Relaxed structures from a DFT study of Pt on N's site in free-standing monolayer h-BN

They can include metastable forms and reference structures, such as a clean host or a free molecule. Learned potentials proposed many of the starting structures, and made any amorphous part.

A slab (B81N80Pt, charge +2, net moment 1 μB), relaxed in r2SCAN+rVV10:
162
Lattice="22.4948 0 0 -11.2474 19.4811 0 0 0 16" pbc="T T F"
B 11.248 6.495 6.948
N 11.248 7.937 6.94
B 9.999 8.658 6.945
B 12.496 8.658 6.944
B 9.998 0 6.997
B 12.497 0 6.996
N 9.998 1.443 6.992
N 12.497 1.443 6.991
B 8.75 2.165 7.018
B 11.248 2.165 6.981
B 13.745 2.165 7.017
N 8.749 3.608 7.004
N 11.248 3.608 6.97
N 13.746 3.608 7.003
B 7.502 4.332 7.037
B 9.999 4.329 6.973
B 12.496 4.329 6.972
B 14.993 4.332 7.035
N 7.499 5.773 7.01
N 9.998 5.772 6.958
N 12.497 5.772 6.958
N 14.996 5.773 7.008
B 6.253 6.496 7.034
B 8.749 6.494 6.97
B 13.747 6.494 6.969
B 16.242 6.496 7.033
N 6.249 7.937 6.998
N 8.748 7.937 6.955
N 13.747 7.937 6.954
N 16.246 7.937 6.997
B -5 8.66 7.01
B 5 8.66 7.011
B 7.499 8.659 6.968
B 14.996 8.659 6.966
N -4.999 10.101 6.983
N -2.499 10.1 7.014
N 0 10.099 7.031
N 2.499 10.1 7.015
N 4.999 10.101 6.984
N 7.498 10.101 6.963
N 9.998 10.101 6.952
N 12.497 10.101 6.952
N 14.997 10.101 6.961
B -6.249 10.822 6.972
B -3.749 10.823 6.988
B -1.249 10.822 7.006
B 1.249 10.822 7.007
B 3.749 10.823 6.99
B 6.25 10.822 6.973
B 8.748 10.822 6.966
B 11.248 10.822 6.965
B 13.748 10.822 6.965
N -6.248 12.266 6.983
N -3.749 12.266 6.978
N -1.249 12.265 6.979
N 1.25 12.265 6.98
N 3.75 12.266 6.98
N 6.249 12.266 6.984
N 8.748 12.265 6.996
N 11.248 12.265 7.004
N 13.747 12.265 6.996
B -7.497 12.986 7.01
B -4.998 12.987 6.989
B -2.5 12.987 6.977
B 0 12.988 6.974
B 2.5 12.987 6.978
B 4.998 12.987 6.99
B 7.498 12.985 7.011
B 9.998 12.983 7.031
B 12.497 12.983 7.03
N -5 14.431 7.016
N -2.5 14.431 6.981
N 0 14.43 6.969
N 2.501 14.431 6.982
N 5 14.431 7.017
B -3.749 15.153 7.01
B -1.249 15.152 6.976
B 1.249 15.152 6.976
B 3.75 15.153 7.01
N -3.751 16.596 7.037
N -1.25 16.595 6.985
N 1.251 16.595 6.984
N 3.751 16.596 7.036
B -2.5 17.317 7.013
B 0 17.317 6.983
B 2.501 17.316 7.012
N -2.501 18.76 7.022
N 0 18.76 6.986
N 2.501 18.76 7.021
B 7.5 0.001 7.073
B 14.996 0.001 7.071
N 7.501 1.444 7.07
N 14.995 1.444 7.068
B 6.26 2.167 7.134
B 16.236 2.167 7.131
N 6.252 3.609 7.11
N 16.243 3.609 7.108
N 5.002 5.774 7.108
N 17.493 5.774 7.106
B 3.757 6.501 7.129
B 18.738 6.501 7.127
N -3.75 7.938 7.062
N -1.249 7.935 7.126
N 1.25 7.935 7.127
N 3.751 7.938 7.063
B -2.501 8.659 7.065
B 0 8.66 7.095
B 2.501 8.659 7.066
N -7.498 14.429 7.063
N 7.498 14.428 7.063
N 9.998 14.427 7.105
N 12.498 14.427 7.105
B 8.745 15.141 7.128
B 13.75 15.141 7.128
B -6.249 15.15 7.068
B 6.249 15.15 7.068
N -6.25 16.596 7.131
N 6.25 16.596 7.129
B -4.997 17.316 7.101
B 4.998 17.316 7.099
N -5 18.76 7.133
N 5.001 18.76 7.13
B 5.006 0 7.233
B 17.489 0 7.231
N 5.009 1.444 7.236
N 17.487 1.444 7.233
B 5.01 4.335 7.168
B 17.485 4.335 7.166
N -2.505 5.78 7.23
N 2.505 5.78 7.231
B -1.253 6.5 7.227
B 1.253 6.5 7.228
B 11.248 15.139 7.165
N -8.744 16.586 7.232
N 8.744 16.586 7.231
B -7.494 17.311 7.231
B 7.495 17.311 7.23
N 3.759 3.613 7.307
N 18.737 3.613 7.304
N 0 5.771 7.322
N 11.248 16.584 7.304
N -7.499 18.76 7.327
N 7.499 18.76 7.324
B 3.784 2.174 7.366
B 18.711 2.174 7.363
B 2.525 4.355 7.364
B 19.97 4.355 7.362
B 9.989 17.282 7.363
B 12.507 17.282 7.364
B 0 4.355 7.528
B -8.725 19.468 7.53
B 8.726 19.468 7.529
N 2.537 1.445 7.599
N 19.958 1.445 7.598
N -1.27 3.639 7.598
N 1.27 3.639 7.598
N -9.98 18.726 7.598
N 9.981 18.726 7.598
B 1.41 2.258 7.89
B 21.084 2.257 7.889
B 11.248 19.296 7.891
Pt 0 1.443 9.06

A slab (B81N80Pt, charge +1), relaxed in r2SCAN+rVV10:
162
Lattice="22.4948 0 0 -11.2474 19.4811 0 0 0 16" pbc="T T F"
N 9.998 5.772 6.942
N 12.497 5.772 6.942
B 11.248 6.494 6.931
N 8.748 7.937 6.942
N 11.248 7.937 6.923
N 13.747 7.937 6.943
B 9.999 8.658 6.931
B 12.497 8.658 6.932
N 9.998 10.101 6.942
N 12.497 10.101 6.943
B 9.999 0.001 7.019
B 12.497 0.001 7.02
N 9.998 1.444 7.001
N 12.497 1.444 7.001
B 8.752 2.166 7.017
B 11.248 2.166 6.985
B 13.743 2.166 7.018
N 8.748 3.608 6.994
N 11.248 3.608 6.963
N 13.747 3.608 6.995
B 7.504 4.332 7.024
B 9.999 4.331 6.962
B 12.496 4.331 6.963
B 14.992 4.332 7.026
N 7.499 5.773 6.995
N 14.996 5.773 6.997
B 6.254 6.497 7.026
B 8.75 6.495 6.955
B 13.745 6.495 6.956
B 16.241 6.497 7.027
N 6.249 7.937 6.996
N 16.246 7.937 6.997
B -5.002 8.66 7.022
B 5.002 8.661 7.021
B 7.5 8.659 6.964
B 14.995 8.659 6.964
N -4.999 10.101 7.006
N 2.5 10.099 7.05
N 5 10.101 7.005
N 7.499 10.101 6.965
N 14.997 10.101 6.965
B -6.249 10.822 6.989
B -3.75 10.823 7.024
B 3.75 10.823 7.023
B 6.25 10.822 6.988
B 8.749 10.821 6.964
B 11.248 10.82 6.956
B 13.747 10.821 6.964
N -6.249 12.265 7.004
N -3.75 12.265 7.022
N -1.25 12.265 7.037
N 1.25 12.265 7.037
N 3.75 12.265 7.022
N 6.249 12.266 7.004
N 8.749 12.265 6.996
N 11.248 12.265 6.996
N 13.747 12.265 6.996
B -7.498 12.983 7.02
B -4.999 12.986 7.023
B -2.499 12.987 7.031
B 0 12.987 7.036
B 2.5 12.987 7.031
B 4.999 12.986 7.023
B 7.498 12.983 7.02
B 9.998 12.981 7.026
B 12.497 12.981 7.025
N -5 14.431 7.048
N -2.5 14.431 7.036
N 0 14.43 7.033
N 2.501 14.431 7.036
N 5.001 14.431 7.048
B -1.25 15.152 7.035
B 1.25 15.152 7.035
N -1.25 16.596 7.035
N 1.251 16.596 7.035
B -2.499 17.317 7.049
B 0 17.317 7.029
B 2.499 17.317 7.05
N -2.501 18.761 7.045
N 0 18.76 7.019
N 2.501 18.761 7.046
B 7.501 0.001 7.083
B 14.994 0.001 7.084
N 7.5 1.444 7.069
N 14.995 1.444 7.07
B 6.261 2.168 7.129
B 16.235 2.168 7.132
N 6.251 3.609 7.1
N 16.244 3.609 7.102
N 5.002 5.774 7.102
N 17.494 5.773 7.104
B 3.758 6.502 7.133
B 18.737 6.502 7.135
N -3.75 7.937 7.074
N -1.25 7.934 7.148
N 1.25 7.934 7.148
N 3.751 7.938 7.073
B -2.501 8.66 7.089
B 0 8.661 7.124
B 2.502 8.66 7.088
N -2.499 10.099 7.05
N 0 10.099 7.073
B -1.25 10.823 7.053
B 1.25 10.823 7.053
N -7.498 14.429 7.071
N 7.499 14.429 7.072
N 9.998 14.428 7.101
N 12.497 14.428 7.1
B -6.248 15.149 7.085
B 6.248 15.149 7.086
B 8.746 15.14 7.131
B 13.75 15.14 7.13
B -3.749 15.151 7.05
B 3.749 15.151 7.051
N -6.251 16.596 7.143
N -3.751 16.596 7.069
N 3.752 16.596 7.069
N 6.251 16.596 7.145
B -4.997 17.315 7.118
B 4.997 17.315 7.12
N -5.001 18.761 7.142
N 5.001 18.761 7.144
B 5.008 -0.001 7.241
B 17.487 0 7.244
N 5.008 1.444 7.239
N 17.487 1.444 7.243
B 5.012 4.336 7.163
B 17.484 4.336 7.166
N -2.505 5.779 7.245
N 2.505 5.779 7.244
B -1.254 6.501 7.247
B 1.254 6.501 7.246
B 11.248 15.138 7.162
N -8.744 16.587 7.239
N 8.745 16.587 7.241
B -7.493 17.309 7.241
B 7.494 17.309 7.243
N 3.759 3.613 7.314
N 18.736 3.613 7.318
N 0 5.771 7.345
N 11.248 16.584 7.312
N -7.499 18.76 7.339
N 7.499 18.76 7.343
B 3.786 2.174 7.376
B 18.709 2.174 7.38
B 2.526 4.356 7.379
B 19.969 4.356 7.381
B 9.988 17.28 7.376
B 12.507 17.28 7.374
B -8.724 19.467 7.547
N 2.538 1.445 7.62
N 19.956 1.445 7.625
N -1.271 3.64 7.626
N 1.272 3.64 7.623
B 0 4.356 7.553
N -9.98 18.725 7.618
N 9.98 18.725 7.62
B 8.725 19.468 7.551
B 1.414 2.259 7.912
B 21.082 2.259 7.915
B 11.248 19.291 7.909
Pt 0.002 1.441 9.077

A slab (B81N80Pt, net moment 1 μB), relaxed in r2SCAN+rVV10:
162
Lattice="22.4948 0 0 -11.2474 19.4811 0 0 0 16" pbc="T T F"
B 7.498 0 7.042
B 9.998 0 7.005
B 12.498 0 7.006
B 14.997 0 7.044
N 7.499 1.443 7.044
N 9.998 1.443 7.005
N 12.497 1.443 7.006
N 14.997 1.443 7.046
B 8.748 2.165 7.02
B 11.248 2.164 7.003
B 13.747 2.165 7.021
N 8.748 3.608 7.017
N 11.248 3.607 7.001
N 13.747 3.608 7.017
B 7.498 4.329 7.037
B 9.998 4.329 7.004
B 12.497 4.329 7.004
B 14.997 4.329 7.038
N 7.498 5.772 7.024
N 9.998 5.772 7
N 12.497 5.772 7
N 14.997 5.772 7.024
B 6.249 6.494 7.035
B 8.748 6.494 7.006
B 11.248 6.494 6.996
B 13.747 6.494 7.005
B 16.246 6.494 7.035
N -3.749 7.937 7.039
N 3.749 7.937 7.04
N 6.249 7.936 7.013
N 8.748 7.937 6.998
N 11.248 7.937 6.993
N 13.747 7.937 6.997
N 16.247 7.936 7.012
B -4.999 8.658 7.014
B -2.499 8.657 7.038
B 2.499 8.657 7.039
B 4.999 8.658 7.015
B 7.498 8.658 7.001
B 9.998 8.658 6.995
B 12.497 8.658 6.994
B 14.997 8.658 6.999
N -4.999 10.101 6.997
N -2.499 10.1 7.008
N 0 10.1 7.017
N 2.499 10.1 7.01
N 4.999 10.101 6.999
N 7.498 10.101 6.995
N 9.998 10.101 6.996
N 12.497 10.101 6.996
N 14.997 10.101 6.993
B -6.248 10.823 6.994
B -3.749 10.822 6.998
B -1.249 10.822 7.005
B 1.25 10.822 7.006
B 3.749 10.822 6.999
B 6.249 10.823 6.996
B 8.748 10.823 6.999
B 11.248 10.823 7.002
B 13.747 10.823 6.998
N -6.248 12.266 6.997
N -3.749 12.266 6.992
N -1.25 12.265 6.993
N 1.25 12.265 6.993
N 3.749 12.266 6.994
N 6.249 12.266 6.999
N 8.748 12.266 7.011
N 11.248 12.266 7.019
N 13.747 12.266 7.009
B -7.498 12.987 7.012
B -4.999 12.988 6.998
B -2.499 12.987 6.992
B 0 12.987 6.991
B 2.5 12.987 6.993
B 4.999 12.988 7
B 7.498 12.987 7.014
B 9.998 12.987 7.032
B 12.497 12.987 7.031
N -7.498 14.43 7.037
N -4.999 14.431 7.009
N -2.5 14.431 6.993
N 0 14.43 6.989
N 2.5 14.431 6.995
N 5 14.431 7.011
N 7.499 14.43 7.039
B -6.249 15.153 7.037
B -3.749 15.152 7.006
B -1.25 15.152 6.992
B 1.25 15.152 6.993
B 3.75 15.152 7.008
B 6.249 15.153 7.04
N -3.75 16.595 7.019
N -1.25 16.595 6.996
N 1.25 16.595 6.996
N 3.75 16.595 7.021
B -2.5 17.317 7.009
B 0 17.317 6.996
B 2.5 17.317 7.01
N -2.5 18.76 7.014
N 0 18.76 6.999
N 2.5 18.76 7.015
B 4.999 0 7.146
B 17.496 0 7.148
B 6.25 2.165 7.088
B 16.245 2.165 7.089
N 6.249 3.608 7.078
N 16.246 3.608 7.079
B 5 4.33 7.122
B 17.495 4.33 7.123
N 4.999 5.772 7.077
N 17.496 5.772 7.077
B -3.75 6.495 7.085
B -1.25 6.494 7.145
B 1.25 6.494 7.145
B 3.75 6.495 7.085
N -1.249 7.935 7.071
N 1.25 7.935 7.071
B 0 8.658 7.053
N 9.998 14.43 7.073
N 12.497 14.43 7.072
B -8.747 15.151 7.082
B 8.748 15.151 7.084
B 11.248 15.151 7.118
N -8.746 16.593 7.148
N -6.249 16.596 7.071
N 6.25 16.596 7.074
B -7.498 17.316 7.144
B -4.999 17.317 7.054
B 5 17.317 7.057
B 7.498 17.316 7.146
N -5 18.76 7.074
N 5 18.76 7.076
N 5.002 1.443 7.152
N 17.493 1.443 7.154
N 3.753 3.609 7.223
N 18.743 3.609 7.224
N -2.501 5.775 7.151
N 0 5.771 7.211
N 2.501 5.775 7.15
N 8.747 16.593 7.15
N 11.248 16.591 7.22
N -7.499 18.76 7.211
N 7.499 18.76 7.214
B 3.76 2.166 7.263
B 18.735 2.166 7.264
B -2.505 4.338 7.263
B 2.506 4.337 7.262
B -9.993 17.307 7.261
B 9.994 17.307 7.262
N 2.519 1.443 7.44
N 19.976 1.443 7.442
N -1.259 3.625 7.441
N 1.26 3.625 7.44
B 0 4.338 7.38
N -9.987 18.743 7.44
N 9.988 18.743 7.441
B -8.74 19.476 7.379
B 8.74 19.477 7.381
B 1.333 2.213 7.732
B 21.162 2.213 7.733
B 11.248 19.384 7.732
Pt 0.001 1.443 9.011

A slab (B81N80Pt, charge +1), relaxed in HSE06:
162
Lattice="22.4557 0 0 -11.2278 19.4472 0 0 0 16" pbc="T T F"
B 9.981 0.001 7.01
B 12.475 0.001 7.011
N 9.981 1.441 7.006
N 12.475 1.441 7.006
B 8.737 2.163 7.025
B 11.228 2.162 6.997
B 13.719 2.163 7.023
N 8.734 3.602 7.012
N 11.228 3.602 6.987
N 13.722 3.602 7.01
B 7.491 4.325 7.037
B 9.982 4.323 6.989
B 12.474 4.323 6.987
B 14.965 4.325 7.033
N 7.486 5.763 7.015
N 9.981 5.763 6.978
N 12.475 5.763 6.975
N 14.969 5.763 7.009
B 6.243 6.486 7.033
B 8.735 6.484 6.986
B 11.228 6.483 6.969
B 13.721 6.484 6.981
B 16.213 6.486 7.026
N -3.744 7.924 7.048
N 6.239 7.923 7.006
N 8.733 7.923 6.975
N 11.228 7.923 6.963
N 13.723 7.923 6.969
N 16.217 7.923 6.997
B -4.993 8.646 7.007
B 4.994 8.646 7.016
B 7.487 8.644 6.984
B 9.981 8.643 6.967
B 12.475 8.643 6.964
B 14.968 8.644 6.976
N -4.991 10.084 6.988
N -2.495 10.082 7.013
N 0 10.081 7.029
N 2.495 10.082 7.018
N 4.991 10.084 6.996
N 7.486 10.084 6.981
N 9.981 10.083 6.973
N 12.475 10.083 6.97
N 14.97 10.084 6.973
B -6.239 10.803 6.98
B -3.743 10.804 6.993
B -1.248 10.804 7.009
B 1.248 10.804 7.012
B 3.743 10.804 7
B 6.239 10.803 6.989
B 8.733 10.802 6.983
B 11.228 10.801 6.981
B 13.722 10.802 6.978
N -6.238 12.244 6.991
N -3.743 12.244 6.987
N -1.248 12.243 6.99
N 1.248 12.243 6.993
N 3.743 12.244 6.994
N 6.238 12.244 6.999
N 8.733 12.244 7.006
N 11.228 12.243 7.01
N 13.723 12.244 7.001
B -7.485 12.961 7.012
B -4.99 12.964 6.996
B -2.495 12.965 6.989
B 0 12.965 6.989
B 2.495 12.965 6.994
B 4.99 12.964 7.004
B 7.485 12.96 7.019
B 9.98 12.958 7.032
B 12.476 12.959 7.029
N -4.992 14.406 7.019
N -2.496 14.406 6.994
N 0 14.405 6.987
N 2.496 14.406 6.999
N 4.992 14.406 7.026
B -3.742 15.125 7.016
B -1.248 15.126 6.992
B 1.248 15.125 6.995
B 3.742 15.125 7.022
N -3.745 16.567 7.039
N -1.248 16.567 7
N 1.248 16.567 7.002
N 3.745 16.567 7.044
B -2.494 17.286 7.022
B 0 17.287 7
B 2.494 17.286 7.024
N -2.496 18.728 7.029
N 0 18.727 7.003
N 2.496 18.728 7.031
B 7.488 0.001 7.069
B 14.967 0.001 7.071
N 7.487 1.441 7.065
N 14.969 1.441 7.065
B 6.25 2.164 7.119
B 16.206 2.164 7.118
N 6.24 3.603 7.097
N 16.215 3.603 7.093
B 5.002 4.329 7.148
B 17.453 4.329 7.144
N 4.993 5.764 7.093
N 17.463 5.764 7.087
B 3.751 6.491 7.112
B 18.704 6.491 7.105
N -1.247 7.92 7.106
N 1.247 7.92 7.109
N 3.744 7.924 7.055
B -2.497 8.645 7.053
B 0 8.645 7.081
B 2.497 8.645 7.058
N -7.485 14.404 7.056
N 7.485 14.403 7.062
N 9.98 14.402 7.094
N 12.476 14.402 7.092
B -6.237 15.123 7.061
B 6.237 15.123 7.068
B 8.73 15.114 7.117
B 11.228 15.111 7.148
B 13.726 15.114 7.113
N -6.24 16.567 7.117
N 6.24 16.567 7.122
B -4.988 17.285 7.093
B 4.988 17.285 7.097
N -4.992 18.728 7.121
N 4.992 18.728 7.123
B 4.999 -0.001 7.213
B 17.457 0 7.215
N 4.999 1.442 7.214
N 17.457 1.442 7.213
N -2.5 5.769 7.202
N 2.5 5.769 7.206
B -1.251 6.49 7.2
B 1.251 6.49 7.203
N -8.729 16.558 7.211
N 8.729 16.558 7.214
B -7.48 17.279 7.211
B 7.48 17.279 7.215
B 3.778 2.17 7.338
B 18.678 2.17 7.337
N 3.751 3.606 7.279
N 18.705 3.606 7.276
B 2.52 4.347 7.333
B 19.935 4.347 7.331
N 0 5.76 7.293
N 11.228 16.556 7.281
B 9.971 17.251 7.34
B 12.485 17.251 7.338
N -7.487 18.728 7.303
N 7.487 18.728 7.306
B 0 4.347 7.494
B -8.711 19.434 7.501
B 8.711 19.435 7.502
N 2.531 1.443 7.568
N 19.925 1.443 7.568
N -1.267 3.631 7.564
N 1.267 3.631 7.564
N -9.964 18.695 7.57
N 9.964 18.695 7.571
B 1.404 2.252 7.851
B 21.051 2.252 7.851
B 11.228 19.266 7.855
Pt 0 1.443 9.037

A slab (B81N80Pt, net moment 1 μB), relaxed in HSE06:
162
Lattice="22.4557 0 0 -11.2278 19.4472 0 0 0 16" pbc="T T F"
B 7.484 0 7.046
B 9.98 0 7.027
B 12.476 0 7.028
B 14.971 0 7.047
N 7.485 1.441 7.046
N 9.98 1.441 7.027
N 12.476 1.44 7.027
N 14.971 1.441 7.046
B 8.733 2.161 7.034
B 11.228 2.161 7.027
B 13.723 2.161 7.033
N 8.733 3.601 7.033
N 11.228 3.601 7.027
N 13.723 3.601 7.031
B 7.485 4.322 7.044
B 9.98 4.322 7.029
B 12.476 4.322 7.028
B 14.971 4.322 7.041
N 7.485 5.762 7.036
N 9.98 5.762 7.028
N 12.476 5.762 7.026
N 14.971 5.762 7.031
B 6.238 6.482 7.039
B 8.733 6.482 7.028
B 11.228 6.482 7.026
B 13.723 6.482 7.025
B 16.218 6.482 7.034
N -3.742 7.922 7.031
N 3.743 7.923 7.036
N 6.238 7.923 7.024
N 8.733 7.923 7.023
N 11.228 7.923 7.023
N 13.723 7.923 7.019
N 16.218 7.923 7.017
B -4.99 8.643 7.016
B -2.495 8.642 7.033
B 0 8.642 7.047
B 2.495 8.642 7.037
B 4.99 8.643 7.022
B 7.485 8.643 7.019
B 9.98 8.643 7.021
B 12.476 8.643 7.019
B 14.971 8.643 7.013
N -4.99 10.084 7.006
N -2.495 10.083 7.015
N 0 10.083 7.024
N 2.495 10.083 7.019
N 4.99 10.084 7.013
N 7.485 10.084 7.013
N 9.98 10.084 7.017
N 12.475 10.084 7.015
N 14.971 10.084 7.007
B -6.238 10.804 7.005
B -3.742 10.804 7.008
B -1.247 10.803 7.018
B 1.248 10.803 7.02
B 3.743 10.804 7.014
B 6.238 10.804 7.012
B 8.733 10.804 7.015
B 11.228 10.804 7.017
B 13.723 10.804 7.01
N -6.238 12.245 7.005
N -3.743 12.244 7.008
N -1.248 12.244 7.016
N 1.248 12.244 7.019
N 3.743 12.244 7.014
N 6.238 12.245 7.012
N 8.733 12.245 7.017
N 11.228 12.245 7.022
N 13.723 12.245 7.013
B -7.485 12.965 7.014
B -4.99 12.965 7.009
B -2.495 12.965 7.014
B 0 12.965 7.02
B 2.495 12.965 7.018
B 4.99 12.965 7.015
B 7.485 12.965 7.019
B 9.98 12.965 7.03
B 12.475 12.965 7.028
N -7.485 14.406 7.03
N -4.991 14.406 7.017
N -2.495 14.405 7.019
N 0 14.405 7.023
N 2.495 14.405 7.022
N 4.991 14.406 7.022
N 7.485 14.406 7.034
B -6.238 15.126 7.034
B -3.743 15.126 7.022
B -1.248 15.126 7.023
B 1.248 15.126 7.024
B 3.743 15.126 7.026
B 6.238 15.126 7.038
N -3.743 16.567 7.03
N -1.248 16.566 7.026
N 1.248 16.566 7.027
N 3.743 16.567 7.033
B -2.495 17.287 7.029
B 0 17.286 7.026
B 2.496 17.287 7.031
N -2.496 18.727 7.031
N 0 18.727 7.026
N 2.496 18.727 7.032
B 4.99 0 7.129
B 17.466 0 7.131
N 4.992 1.44 7.132
N 17.464 1.44 7.133
B 6.239 2.161 7.079
B 16.217 2.161 7.078
N 6.238 3.601 7.071
N 16.218 3.601 7.069
B 4.991 4.322 7.106
B 17.465 4.322 7.104
N -2.496 5.763 7.126
N 2.496 5.763 7.128
N 4.99 5.762 7.067
N 17.466 5.762 7.063
B -3.743 6.483 7.069
B -1.247 6.482 7.123
B 1.247 6.482 7.124
B 3.743 6.483 7.073
N -1.247 7.921 7.058
N 1.247 7.921 7.06
N 9.981 14.406 7.059
N 12.475 14.406 7.057
B -8.733 15.125 7.066
B 8.733 15.125 7.069
B 11.228 15.125 7.098
N -8.732 16.565 7.125
N -6.239 16.568 7.061
N 6.239 16.567 7.065
N 8.732 16.565 7.127
B -7.486 17.287 7.124
B -4.991 17.287 7.053
B 4.991 17.287 7.056
B 7.486 17.287 7.127
N -4.992 18.727 7.067
N 4.992 18.727 7.069
B 3.751 2.162 7.237
B 18.705 2.162 7.238
N 3.745 3.602 7.196
N 18.711 3.602 7.196
B -2.5 4.328 7.235
B 2.5 4.328 7.235
N 0 5.76 7.186
N 11.228 16.564 7.192
B -9.977 17.279 7.233
B 9.977 17.279 7.234
N -7.487 18.728 7.188
N 7.487 18.728 7.191
N 2.512 1.441 7.413
N 19.944 1.441 7.415
N -1.256 3.616 7.413
N 1.256 3.616 7.412
B 0 4.329 7.352
N -9.972 18.712 7.413
N 9.972 18.712 7.414
B -8.726 19.443 7.352
B 8.727 19.443 7.355
B 1.326 2.206 7.703
B 21.13 2.206 7.705
B 11.228 19.356 7.704
Pt 0.001 1.441 8.995

A slab (B81N80Pt, charge -1), relaxed in r2SCAN+rVV10:
162
Lattice="22.4948 0 0 -11.2474 19.4811 0 0 0 16" pbc="T T F"
N -2.499 10.1 6.932
N 0 10.101 6.922
N 2.499 10.1 6.939
B -3.748 10.821 6.942
B -1.249 10.82 6.919
B 1.25 10.821 6.924
N -3.749 12.266 6.938
N -1.25 12.266 6.913
N 1.25 12.266 6.92
B -2.5 12.987 6.93
B 0 12.987 6.921
B 2.5 12.987 6.945
N -2.499 14.43 6.948
N 0 14.43 6.94
B 9.997 -0.001 7.047
N -3.747 7.934 6.999
N -1.249 7.936 6.988
N 1.249 7.936 6.988
N 3.747 7.934 6.998
N 6.247 7.935 7.022
N 8.747 7.936 7.044
N 13.748 7.936 7.044
N 16.248 7.935 7.022
B -4.995 8.654 6.993
B -2.497 8.654 6.97
B 0 8.654 6.963
B 2.497 8.654 6.972
B 4.995 8.655 6.997
B 7.496 8.657 7.027
B 9.997 8.659 7.048
B 12.498 8.659 7.047
B 15 8.657 7.024
N -4.998 10.1 6.966
N 4.998 10.1 6.976
N 7.498 10.102 7.019
N 9.998 10.103 7.047
N 12.498 10.103 7.043
N 14.997 10.102 7.01
B -6.247 10.823 6.986
B 3.748 10.821 6.954
B 6.248 10.823 7
B 8.748 10.826 7.04
B 13.748 10.826 7.031
N -6.249 12.267 6.987
N 3.749 12.266 6.956
N 6.249 12.267 7.008
N 13.747 12.268 7.043
B -7.499 12.993 7.027
B -4.999 12.989 6.969
B 4.999 12.989 6.992
B 7.499 12.993 7.047
N -4.999 14.431 6.988
N 2.499 14.43 6.966
N 4.999 14.431 7.017
B -6.25 15.156 7.038
B -3.75 15.153 6.981
B -1.25 15.152 6.956
B 1.25 15.152 6.967
B 3.75 15.153 7.007
N -3.748 16.594 7.011
N -1.249 16.594 6.986
N 1.25 16.594 6.997
N 3.749 16.594 7.039
B -2.501 17.316 7.012
B 0 17.316 7.006
B 2.501 17.316 7.032
N -2.499 18.758 7.04
N 0 18.759 7.035
B 4.993 -0.001 7.15
B 7.495 -0.001 7.071
B 12.499 -0.001 7.058
B 15.001 -0.001 7.098
N 7.496 1.442 7.086
N 9.997 1.442 7.066
N 12.498 1.442 7.076
N 14.999 1.441 7.111
B 6.238 2.161 7.119
B 8.744 2.162 7.077
B 11.248 2.163 7.074
B 13.752 2.162 7.094
B 16.257 2.161 7.144
N 6.245 3.605 7.112
N 8.746 3.606 7.08
N 11.248 3.607 7.078
N 13.749 3.606 7.093
N 16.25 3.606 7.133
B 4.986 4.322 7.131
B 7.491 4.325 7.085
B 9.996 4.327 7.075
B 12.5 4.327 7.081
B 15.004 4.325 7.101
B 17.509 4.322 7.149
N -2.495 5.768 7.104
N 0 5.774 7.125
N 2.495 5.768 7.096
N 4.995 5.769 7.077
N 7.496 5.771 7.066
N 9.997 5.771 7.067
N 12.498 5.771 7.071
N 14.999 5.771 7.076
N 17.5 5.769 7.089
B -3.74 6.485 7.062
B -1.246 6.487 7.072
B 1.246 6.487 7.069
B 3.741 6.485 7.055
B 6.242 6.489 7.054
B 8.745 6.492 7.059
B 11.248 6.492 7.064
B 13.751 6.492 7.064
B 16.253 6.489 7.061
N 11.248 7.937 7.054
B 11.248 10.827 7.055
N 8.748 12.268 7.056
N 11.248 12.269 7.074
B 9.998 12.996 7.087
B 12.497 12.996 7.079
N -7.499 14.434 7.054
N 7.499 14.433 7.078
N 9.998 14.435 7.13
N 12.497 14.435 7.121
B -8.75 15.163 7.113
B 6.25 15.156 7.067
B 8.75 15.163 7.132
N -6.248 16.595 7.074
N 6.248 16.595 7.106
B -7.501 17.322 7.148
B -5.001 17.318 7.057
B 5.001 17.317 7.089
N -4.998 18.758 7.087
N 2.499 18.758 7.061
N 4.998 18.758 7.119
B 17.502 -0.001 7.181
N 4.995 1.441 7.159
N 17.5 1.441 7.188
B 3.73 2.157 7.243
N 3.745 3.605 7.206
N 18.751 3.605 7.225
B -2.482 4.317 7.224
B 2.483 4.317 7.212
B 11.248 15.167 7.169
N -8.748 16.6 7.166
N 8.749 16.6 7.187
B 7.501 17.322 7.176
N -7.496 18.758 7.199
N 7.496 18.758 7.227
B 2.497 0.003 7.33
B 18.765 2.157 7.266
N 1.245 3.61 7.344
B 0 4.326 7.281
N 11.248 16.6 7.253
B -9.999 17.338 7.269
B 10 17.337 7.28
B 19.999 0.003 7.35
N 2.498 1.439 7.371
N 19.998 1.439 7.39
N -1.243 3.611 7.352
N -9.993 18.764 7.393
N 9.995 18.764 7.404
B -1.233 2.162 7.643
B 1.236 2.161 7.634
B 0.002 0.019 7.662
Pt 0.007 1.463 9.087
